Relaxed structures: amorphous La44Ti35Hf21 oxide

A learned potential made each cell by melting and quenching, and DFT then relaxed it at 0 K.

A cell of the glass, with its volume free (Hf8La16O66Ti13), relaxed in r2SCAN+rVV10:
103
Lattice="11.248 0 0 0 11.248 0 0 0 11.248" pbc="T T T"
O 5.997 3.52 0.031
O 4.633 8.227 0.132
O 1.219 0.701 0.202
O 2.172 6.622 0.209
Ti 4.168 10.111 0.324
O 10.982 8.143 0.472
La 10.3 2.052 0.587
O 5.998 10.336 0.806
La 4.142 5.625 0.86
O 8.549 8.838 0.91
O 10.122 10.876 0.861
O 0.826 3.52 0.974
Hf 6.599 8.35 0.952
O 7.923 1.408 1.197
O 8.824 6.194 1.559
O 6.306 6.389 1.625
La 2.457 2.132 1.709
O 3.448 10.518 1.956
Ti 10.018 7.502 2.115
La 1.023 10.029 2.052
O 4.12 3.832 2.285
La 6.3 2.677 2.418
O 0.166 6.442 2.461
La 8.347 10.751 2.678
O 0.862 0.835 2.954
O 7.192 8.491 3
O 10.243 9.172 2.99
O 4.481 1.32 3.133
O 3.622 6.315 3.087
Ti 7.598 6.174 3.202
O 7.585 4.402 3.6
Ti 4.248 10.902 3.718
O 1.835 3.408 3.77
O 4.398 8.778 3.844
O 9.218 6.831 3.97
O 7.639 1.483 4.067
O 10.301 3.099 4.06
Hf 3.39 4.508 4.052
O 6.101 10.596 4.074
O 1.518 8.677 4.219
Ti 2.935 7.576 4.346
La 11.115 5.183 4.41
Ti 6.107 8.574 4.512
O 6.392 6.706 4.663
O 2.132 5.901 5.027
O 2.927 10.966 4.957
La 0.831 1.685 5.121
Hf 8.654 2.904 5.146
O 4.775 3.57 5.129
O 8.851 10.606 5.057
La 10.205 8.796 5.263
Hf 7.087 0.195 5.746
O 3.304 7.963 6.114
O 6.732 9.233 6.134
O 0.364 10.765 6.08
O 8.662 4.567 6.229
O 6.859 2.341 6.347
Hf 2.025 9.642 6.35
O 5.179 0.413 6.484
O 9.847 2.006 6.527
Ti 4.99 2.47 6.623
O 1.686 3.724 6.748
La 6.576 5.304 6.726
O 10.879 5.921 6.856
O 0.69 8.255 6.969
La 2.054 6.136 7.362
O 3.396 1.752 7.477
O 9.184 8.423 7.474
O 4.792 4.04 7.65
O 7.701 11.081 7.672
La 10.082 0.028 7.943
O 6.128 7.35 7.88
Ti 10.418 7.133 8.088
O 2.64 10.342 8.147
Hf 7.337 9.089 8.168
Hf 4.389 0.096 8.337
La 9.64 3.738 8.386
Hf 2.052 2.955 8.549
O 1.003 1.252 8.8
O 7.154 4.182 8.84
O 5.571 1.76 8.967
O 3.3 7.56 9.046
O 5.569 9.818 9.016
O 0.624 4.208 9.21
O 9.403 6.164 9.218
O 0.657 7.067 9.278
Ti 5.188 7.489 9.45
Ti 5.332 3.553 9.529
O 9.329 1.556 9.592
O 8.601 9.928 9.696
O 0.101 10.038 9.694
O 3.469 3.537 9.935
O 5.21 5.763 9.931
Ti 1.595 11.105 9.931
O 6.954 7.818 10.249
La 7.3 0.731 10.265
Ti 1.969 7.888 10.263
O 3.72 0.23 10.379
La 7.652 5.409 10.798
O 9.468 3.988 10.918
Ti 9.882 9.515 10.992
O 2.291 9.52 11.084
La 0.062 5.424 11.215

A cell of the glass, with its volume free (Hf7La16O64Ti13), relaxed in r2SCAN+rVV10:
100
Lattice="11.1213 0 0 0 11.1213 0 0 0 11.1213" pbc="T T T"
O 7.907 8.504 0.468
La 4.225 8.711 0.47
O 6.835 3.203 0.631
O 3.813 4.395 0.573
La 9.827 6.657 0.621
La 9.556 10.554 0.593
O 9.18 2.115 0.682
Hf 0.083 2.404 0.851
O 0.966 4.171 1.018
La 6.099 5.409 1.005
Ti 1.71 10.716 1.044
O 1.69 8.727 1.112
Ti 3.338 2.677 1.286
O 3.48 10.698 1.478
O 1.816 1.505 1.799
O 4.677 1.833 2.047
O 4.485 6.979 1.977
O 9.165 4.994 2.224
O 0.568 6.595 2.347
O 5.72 9.51 2.278
O 9.88 8.558 2.371
La 2.729 5.696 2.476
Ti 7.442 8.988 2.478
O 8.257 10.722 2.45
O 7.199 7.005 2.63
O 0.562 10.514 2.577
Ti 0.559 8.389 2.745
O 10.633 2.107 2.826
La 7.961 2.185 2.824
O 2.869 3.5 2.938
O 6.466 4.293 3.216
Hf 4.475 10.977 3.205
La 10.99 4.416 3.624
Hf 8.017 5.562 3.847
Hf 1.136 1.158 3.869
O 6.002 0.985 4.001
O 3.674 9.314 4.063
O 3.073 0.823 4.322
La 4.703 3.084 4.305
O 7.419 8.998 4.289
La 5.31 7.694 4.393
O 4.207 5.525 4.544
O 0.762 8.392 4.542
La 9.63 10.018 4.479
O 8.656 3.648 4.56
O 9.793 6.009 4.776
O 8.374 0.768 5.07
O 0.951 2.721 5.101
O 1.626 5.293 5.177
O 0.508 11.055 5.309
O 7.114 6.354 5.609
Ti 6.707 0.628 5.725
La 2.504 9.831 6.022
O 5.156 10.565 6.075
Ti 3.359 5.588 6.184
O 3.411 3.513 6.277
O 9.296 8.523 6.35
O 3.681 7.369 6.381
O 6.264 2.284 6.461
Ti 1.507 3.705 6.54
La 0.018 6.751 6.49
La 8.381 3.885 6.795
Ti 7.944 7.443 7.008
O 10.76 3.826 7.137
O 7.329 10.874 7.427
O 8.929 6.064 7.537
O 1.856 5.409 7.565
O 6.186 8.155 7.721
O 9.272 1.679 7.782
O 4.527 5.288 7.828
O 0.849 8.672 7.805
O 3.433 0.55 8.07
La 9.907 10.078 8.123
Hf 5.235 10.364 8.094
O 1.749 2.805 8.221
O 3.696 9.085 8.248
La 4.564 2.834 8.273
O 0.533 0.617 8.448
Ti 10.893 2.373 8.368
Hf 4.504 7.217 8.429
Ti 7.585 1.13 8.697
O 8.464 8.285 8.806
O 5.762 1.025 9.033
O 7.462 3.058 9.035
Ti 2.164 0.767 9.357
Hf 1.322 8.365 9.719
O 8.447 0.081 9.822
La 1.87 4.826 9.946
O 3.046 7.118 9.932
Ti 7.072 8.338 9.945
O 10.686 3.164 9.972
O 5.858 9.674 9.993
O 0.426 6.575 10.118
O 5.78 6.994 10.166
O 10.695 9.169 10.245
O 2.332 10.225 10.263
O 2.877 2.093 10.472
Ti 8.222 3.429 10.715
O 8.238 5.228 10.754
O 0.472 0.612 11.084

A cell of the glass, with its volume free (Hf8La16O64Ti12), relaxed in r2SCAN+rVV10:
100
Lattice="11.3121 0 0 0 11.3121 0 0 0 11.3121" pbc="T T T"
O 4.156 1.844 0.162
La 2.057 0.472 0.286
O 3.232 4.654 0.327
La 11.163 8.035 0.283
Ti 10.224 1.818 0.677
O 10.239 3.66 0.781
O 1.953 8.934 0.837
O 10.71 11.014 0.752
O 8.049 5.581 1.136
O 7.639 10.823 1.062
O 4.014 7.155 1.177
O 5.987 3.758 1.27
O 0.916 5.973 1.27
La 7.177 7.981 1.295
O 1.98 2.573 1.685
Hf 3.994 3.185 1.684
Ti 2.727 6.035 1.738
O 9.484 7.57 2.38
O 4.009 9.826 2.371
O 9.864 1.422 2.512
La 10.16 5.244 2.516
O 1.667 11.186 2.547
Ti 6.884 4.81 2.558
Ti 2.378 9.305 2.653
Hf 10.974 11.015 2.799
O 3.258 4.757 2.928
O 6.329 6.516 2.888
Ti 7.683 10.947 2.913
O 0.249 9.055 3.104
O 6.647 9.591 3.213
O 4.201 2.037 3.359
O 2.477 7.389 3.351
O 8.363 4.17 3.45
O 9.269 10.174 3.617
O 6.995 1.083 3.859
Ti 9.976 8.272 3.938
La 1.892 2.387 4.104
O 5.793 4.291 4.098
O 11.101 3.785 4.155
La 4.575 6.282 4.42
O 11.118 6.708 4.508
O 0.125 0.604 4.653
O 2.387 9.542 4.704
La 4.847 10.269 4.748
La 9.188 2.331 4.792
Hf 5.572 2.43 4.848
O 8.632 7.84 5.081
Hf 1.529 7.729 5.242
O 2.147 5.622 5.485
O 4.803 8.199 5.503
O 2.636 0.677 5.592
Ti 1.225 10.786 5.629
Hf 0.06 4.97 5.772
O 0.157 9.132 5.956
O 5.319 0.867 6.096
O 7.165 2.867 6.054
O 3.88 3.026 6.157
O 6.947 9.985 6.422
O 1.16 3.474 6.538
Ti 7.982 8.545 6.638
O 9.624 4.665 6.73
Ti 2.98 4.547 6.805
O 4.582 5.487 6.846
O 9.484 1.428 6.888
O 2.447 7.747 7.049
La 7.124 4.97 7.171
O 0.183 6.35 7.333
Hf 3.707 0.915 7.425
O 6.914 7.308 7.377
O 3.957 10.308 7.441
O 0.956 11.052 7.422
La 7.291 0.763 7.501
O 9.39 8.919 7.73
La 4.744 8.247 7.792
Ti 11.015 9.679 8.033
La 0.026 1.823 8.215
Ti 10.194 5.425 8.526
O 2.479 4.974 8.593
Hf 1.64 6.946 8.683
O 5.226 1.33 8.786
O 2.543 1.97 8.763
O 6.467 3.912 9.099
O 8.565 5.745 9.102
O 0.598 8.666 9.233
O 10.355 10.967 9.188
O 10.425 3.805 9.259
O 7.419 10.844 9.503
La 4.317 3.4 9.625
O 3.271 7.579 9.758
O 0.115 6.166 9.938
O 3.564 10.352 10.615
La 8.089 4.043 10.731
Hf 8.981 10.67 10.681
O 0.338 1.841 10.759
La 1.016 4.126 10.922
La 5.621 11.305 10.856
O 8.79 1.588 10.963
O 5.595 8.813 11.025
O 9.061 8.751 11.121
Ti 3.781 8.57 11.218

A cell of the glass, with its volume free (Hf7La16O64Ti13), relaxed in r2SCAN+rVV10:
100
Lattice="11.1932 0 0 0 11.1932 0 0 0 11.1932" pbc="T T T"
O 8.551 9.914 0.191
O 2.865 10.914 0.18
O 9.187 2.493 0.278
O 5.784 4.609 0.291
Ti 1.223 5.009 0.408
O 2.535 8.34 0.43
Ti 6.038 6.503 0.487
Hf 6.96 2.855 0.557
O 0.32 0.328 0.805
La 9.118 7.609 0.825
O 0.11 8.77 0.813
Ti 1.426 10.135 1.124
O 7.19 0.981 1.396
O 0.76 3.418 1.406
Hf 4.203 3.94 1.531
La 4.784 0.463 1.57
O 6.821 7.669 1.625
Hf 9.912 3.94 1.656
O 3.102 2.103 1.836
O 1.758 6.011 1.773
O 4.457 6.178 1.82
La 9.342 0.122 1.946
O 7.941 4.07 1.897
Ti 3.168 7.507 1.957
O 5.671 2.788 2.302
O 10.426 5.797 2.327
O 4.185 9.02 2.445
O 8.953 8.993 2.807
O 1.789 10.458 2.854
O 9.967 2.682 3.299
O 3.647 4.243 3.433
Ti 0.62 6.362 3.445
O 1.979 7.75 3.393
La 1.799 2.762 3.641
La 6.56 9.083 3.655
La 7.415 2.482 3.783
O 4.534 11.046 3.922
Ti 3.14 9.801 4.012
O 10.295 10.807 4.076
O 7.522 0.203 4.193
Ti 10.027 8.922 4.307
O 1.126 5.002 4.496
O 10.329 7.028 4.483
O 6.887 6.957 4.581
O 8.886 4.535 4.835
La 5.019 5.394 4.921
O 3.931 8.48 5.075
O 0.233 1.741 5.233
O 0.532 9.099 5.245
Ti 10.046 3.113 5.308
Ti 0.515 10.975 5.284
O 2.39 11.121 5.307
O 5.937 3.206 5.484
Hf 8.542 6.35 5.499
O 8.9 8.829 5.674
La 4.407 1.2 5.919
O 2.715 2.809 5.874
O 6.302 9.625 6.001
O 8.621 2.274 6.114
Ti 1.734 5.039 6.461
La 8.168 11.053 6.493
O 11.049 3.903 6.603
O 3.477 5.563 6.577
Ti 4.763 8.99 6.63
O 6.979 5.394 6.781
O 11.053 10.957 6.963
O 0.881 6.488 7.067
Hf 7.024 3.413 7.254
O 9.226 6.729 7.358
O 6.288 1.319 7.479
La 1.219 1.96 7.476
La 10.962 8.544 7.457
O 4.058 10.363 7.528
O 4.889 7.691 7.883
O 1.832 4.264 8.169
O 5.443 3.617 8.524
La 7.174 7.237 8.542
O 7.637 9.523 8.544
O 8.667 3.671 8.557
La 10.66 5.194 8.716
O 3.215 1.564 8.819
O 9.147 0.587 8.915
La 3.774 5.305 9.008
O 1.499 8.993 9.165
Hf 5.163 1.653 9.254
O 11.12 2.58 9.431
Ti 9.311 2.266 9.593
O 10.425 7.569 9.716
La 3.865 9.326 9.723
O 7.233 1.849 9.953
Hf 7.632 10.863 9.975
O 1.578 6.216 10.111
O 5.566 10.944 10.194
O 5.002 7.232 10.388
Ti 0.87 7.917 10.446
O 7.622 6.438 10.613
La 1.878 1.87 10.981
O 4.893 2.275 11.136
O 2.843 4.162 11.085
O 10.586 5.004 11.097

A cell of the glass, with its volume free (Hf8La16O64Ti12), relaxed in r2SCAN+rVV10:
100
Lattice="11.1561 0 0 0 11.1561 0 0 0 11.1561" pbc="T T T"
O 9.949 8.241 0.007
Hf 2.613 9.428 0.402
La 5.688 3.982 0.498
O 4.411 6.167 0.476
O 0.716 10.136 0.745
O 4.525 8.888 0.778
Ti 3.06 1.667 1.02
O 10.275 1.727 1.224
O 6.862 8.22 1.223
La 8.531 6.385 1.272
Ti 8.792 0.64 1.404
O 9.457 4.24 1.644
O 1.876 8.005 1.728
O 6.874 0.008 1.819
O 3.002 11.137 1.767
Ti 1.267 6.174 1.858
Hf 10.902 8.815 1.905
O 1.087 4.334 1.962
O 3.288 3.02 2.143
O 9.354 10.25 2.079
O 6.57 5.359 2.295
O 10.807 6.777 2.301
O 6.185 2.691 2.527
Ti 7.37 9.277 2.726
La 4.56 7.209 2.832
Ti 9.776 3.097 2.978
O 8.608 1.551 3.095
O 8.695 8.122 3.217
O 2.433 5.904 3.436
Ti 6.66 1.137 3.468
O 0.388 9.678 3.55
Hf 2.047 3.786 3.703
O 6.167 8.599 3.851
O 0.134 3.108 3.981
Hf 6.45 4.272 3.978
O 8.565 3.959 4.115
O 4.934 0.493 4.21
La 2.365 10.495 4.236
O 3.209 8.34 4.382
O 7.467 10.736 4.36
O 2.542 1.888 4.496
O 4.431 3.806 4.536
O 5.534 6.085 4.643
La 9.825 10.829 4.626
Ti 4.25 2.034 4.972
O 6.666 2.257 5.039
Hf 2.145 6.948 5.38
La 7.468 7.361 5.429
O 2.041 4.744 5.671
O 0.635 0.287 5.795
O 0.117 6.387 5.841
O 9.441 1.724 5.859
Ti 8.508 3.307 6.005
O 7.193 4.795 5.967
O 9.505 8.843 5.96
O 1.254 8.623 6.191
La 6.253 0.112 6.525
La 4.719 4.97 6.704
O 4.357 1.772 6.764
O 9.901 4.227 6.845
Ti 10.735 7.92 6.794
Ti 0.553 4.72 6.926
O 3.255 6.79 7.031
O 7.104 9.123 7.106
Hf 11.069 1.463 7.196
O 4.563 9.685 7.311
O 1.18 3.054 7.518
O 6.206 6.702 7.529
O 7.671 2.897 7.64
O 9.555 0.292 8.119
O 9.429 7.094 8.103
Ti 5.617 8.37 8.081
La 2.329 9.463 8.127
O 1.29 0.501 8.418
O 0.795 5.765 8.418
O 11.072 8.853 8.493
La 8.033 5.217 8.689
O 6.674 0.443 8.828
La 3.176 1.977 8.848
La 8.679 9.448 8.836
O 4.117 4.138 8.932
Hf 8.208 1.772 9.209
O 10.185 2.406 9.324
O 4.438 7.728 9.439
La 2.955 6.008 9.637
O 6.539 8.857 9.716
Hf 10.967 7.153 9.803
O 1.801 8.21 10.069
O 3.301 10.673 10.079
La 0 0.395 10.334
O 9.662 5.622 10.325
O 7.5 3.201 10.392
O 6.825 6.108 10.58
O 8.573 0.263 10.734
O 1.744 2.082 10.919
La 5.673 10.848 10.894
Ti 5.631 7.497 10.955
O 4.522 1.851 11.062
La 10.991 3.806 11.08
O 1.05 5.968 11.119

A cell of the glass, with its volume free (Hf8La16O66Ti13), relaxed in r2SCAN+rVV10:
103
Lattice="11.3431 0 0 0 11.3431 0 0 0 11.3431" pbc="T T T"
Ti 1.655 10.283 0.067
O 2.656 2.388 0.194
La 0.839 6.936 0.394
O 0.108 0.192 0.52
O 6.721 2.197 0.747
O 2.782 5.534 0.716
O 3.12 10.712 0.937
O 0.327 4.603 1.001
La 4.595 1.165 1.206
La 9.876 9.766 1.227
Ti 10.586 1.929 1.38
O 9.377 3.327 1.438
O 8.17 8.207 1.396
O 0.858 9.203 1.403
Hf 2.09 3.811 1.554
La 6.827 4.145 2.046
O 5.412 6.375 1.956
O 4.25 3.953 2.155
La 5.713 8.876 2.168
O 9.681 0.693 2.31
Ti 10.217 4.97 2.284
O 10.785 6.707 2.314
O 3.027 7.672 2.263
O 8.487 5.6 2.483
O 0.612 2.463 2.567
Ti 3.77 5.992 2.587
O 6.316 11.312 2.554
Hf 1.992 9.201 3.187
O 2.095 4.558 3.437
O 4.117 1.463 3.492
O 3.917 9.936 3.687
O 1.66 11.175 3.808
La 8.952 7.395 3.885
O 11.268 9.077 3.901
Ti 6.429 0.987 4.046
O 6.463 2.806 4.031
O 6.994 8.633 3.993
O 10.367 4.452 4.118
O 4.149 5.978 4.342
La 10.523 0.027 4.416
Ti 3.34 0.134 4.5
Hf 0.805 3.38 4.513
La 4.292 3.631 4.822
O 7.984 0.648 4.997
O 2.203 8.297 4.969
O 5.324 0.261 5.422
O 11.076 1.922 5.44
O 2.346 2.561 5.49
O 10.631 6.823 5.564
O 8.122 5.853 5.678
Hf 0.398 8.389 5.808
O 9.49 9.614 5.778
La 7.117 9.877 5.949
Hf 9.867 5.026 6.182
O 0.593 4.553 6.319
La 4.159 7.131 6.304
O 2.922 0.074 6.377
O 5.703 5.233 6.365
O 0.464 10.402 6.573
O 6.362 7.985 6.976
O 5.189 2.616 7.134
La 7.717 2.128 7.159
La 1.081 1.459 7.256
O 3.356 4.993 7.323
O 1.875 7.31 7.283
Hf 4.63 0.549 7.422
O 9.563 3.454 7.439
Hf 7.274 6.287 7.544
Ti 9.992 10.048 7.539
O 6.546 0.186 7.809
Ti 5.188 4.373 7.925
Hf 1.488 5.378 7.857
O 10.891 8.461 7.932
O 9.367 6.005 7.985
O 8.383 9.703 8.138
O 4.394 9.911 8.08
O 10.202 0.483 8.26
La 2.138 9.505 8.309
O 7.05 4.374 8.372
O 5.327 6.312 8.641
O 3.295 1.304 8.815
O 1.526 3.511 8.886
Ti 10.089 7.341 9.322
La 6.353 9.391 9.298
O 0.344 6.221 9.375
O 7.876 2.099 9.518
O 7.996 7.448 9.454
O 1.032 11.134 9.624
O 4.362 3.886 9.699
Ti 2.933 2.788 9.76
La 9.164 4.113 9.815
Ti 10.629 0.545 10.123
O 2.194 8.772 10.478
O 10.47 8.64 10.572
O 10.592 2.248 10.664
La 4.801 6.046 10.834
O 6.003 11.313 10.771
Ti 7.434 1.051 10.883
O 8.981 11.251 10.902
O 9.596 6.21 10.957
O 7.067 5.345 11.247
O 6.063 7.996 11.185
Ti 7.877 6.992 11.312
